Relaxed surfaces of CTc2Os3 (P-6m2)

Miller indices refer to the conventional cell with roughly a = 2.8 Å, c = 11.4 Å. A slab's termination, or an adsorbate's site, needn't be the most stable one. Unless it was free, the lattice is the bulk crystal's, which may come from another functional.

A (0001) slab (1 C, 3 Os and 2 Tc atoms), relaxed in r2SCAN with the first 2 atoms held:
6
Lattice="2.7793 0 0 -1.3897 2.407 0 0 0 23.6122" pbc="T T F"
C 0 1.605 10.728
Tc 0 0 12.107
Os 0 1.605 7.299
Tc 0 0 9.348
Os 0 1.605 14.249
Os 0 0 16.321

A (10-10) slab (5 C, 15 Os and 10 Tc atoms), relaxed in r2SCAN with the first 12 atoms held:
30
Lattice="2.7793 0 0 0 11.3284 0 0 0 24.8702" pbc="T T F"
C 0 0 10.429
Os 0 3.508 10.429
Os 0 7.82 10.429
Tc 0 1.379 12.034
Os 0 5.664 12.034
Tc 0 9.95 12.034
C 1.39 0 12.836
Os 1.39 3.508 12.836
Os 1.39 7.82 12.836
Tc 1.39 1.379 14.441
Os 1.39 5.664 14.441
Tc 1.39 9.95 14.441
Tc 0 1.456 7.26
Tc 0 9.872 7.26
Os 0 5.664 7.427
C 1.39 0 7.827
Os 1.39 3.523 8.085
Os 1.39 7.805 8.085
Tc 1.39 1.358 9.577
Tc 1.39 9.97 9.577
Os 1.39 5.664 9.685
Os 0 3.493 15.235
Os 0 7.836 15.235
C 0 0 15.254
Os 0 5.664 16.764
Tc 0 1.346 16.917
Tc 0 9.982 16.917
Os 1.39 3.56 17.464
Os 1.39 7.769 17.464
C 1.39 0 17.559

A (10-11) slab (5 C, 15 Os and 10 Tc atoms), relaxed in r2SCAN with the first 12 atoms held:
30
Lattice="2.7793 0 0 1.3897 11.5813 0 0 0 25.658" pbc="T T F"
C 2.779 10.414 10.646
Os 2.779 4.54 11.038
Os 1.39 2.264 11.375
Tc 2.779 8.732 11.929
Os 1.39 6.482 12.271
Tc 2.779 11.429 12.502
C 1.39 9.914 13
Os 1.39 4.04 13.393
Os 2.779 1.764 13.729
Tc 1.39 8.232 14.283
Os 2.779 5.982 14.625
Tc 1.39 10.929 14.856
Tc 2.779 9.611 7.262
Os 1.39 7.444 7.718
Tc 1.39 0.893 7.847
C 1.39 10.958 8.038
Os 1.39 5 8.811
Os 2.779 2.772 9.069
Tc 1.39 9.227 9.52
Os 2.779 6.991 9.949
Tc 2.779 0.322 10.087
C 2.779 9.407 15.37
Os 2.779 3.55 15.694
Os 1.39 1.287 16.07
Tc 2.779 7.749 16.716
Os 1.39 5.465 16.852
Tc 2.779 10.393 17.278
C 1.39 8.952 17.619
Os 1.39 3.067 17.922
Os 2.779 0.895 18.261

A (10-12) slab (5 C, 15 Os and 10 Tc atoms), relaxed in r2SCAN with the first 10 atoms held:
30
Lattice="2.7793 0 0 0 12.3088 0 0 0 24.673" pbc="T T F"
Tc 1.39 10.753 10.608
C 0 9.171 10.807
Os 1.39 5.001 11.65
Tc 0 7.275 11.745
Os 0 0.091 12.179
Os 1.39 2.389 12.284
Tc 0 9.812 12.823
C 1.39 8.23 13.022
Os 0 4.06 13.866
Tc 1.39 6.333 13.96
Tc 0 9.044 7.333
Os 1.39 6.816 7.384
Os 0 1.976 7.914
Os 1.39 4.198 7.978
C 1.39 10.178 8.373
Tc 0 11.703 8.379
Os 0 5.945 9.47
Tc 1.39 8.232 9.487
Os 1.39 1.017 9.972
Os 0 3.313 10.079
Os 1.39 11.47 14.386
Os 0 1.454 14.486
Tc 1.39 8.879 15.03
C 0 7.316 15.262
Os 1.39 3.146 15.968
Tc 0 5.357 16.239
Os 1.39 0.513 16.547
Os 0 10.57 16.504
Tc 0 7.875 17.227
C 1.39 6.475 17.361
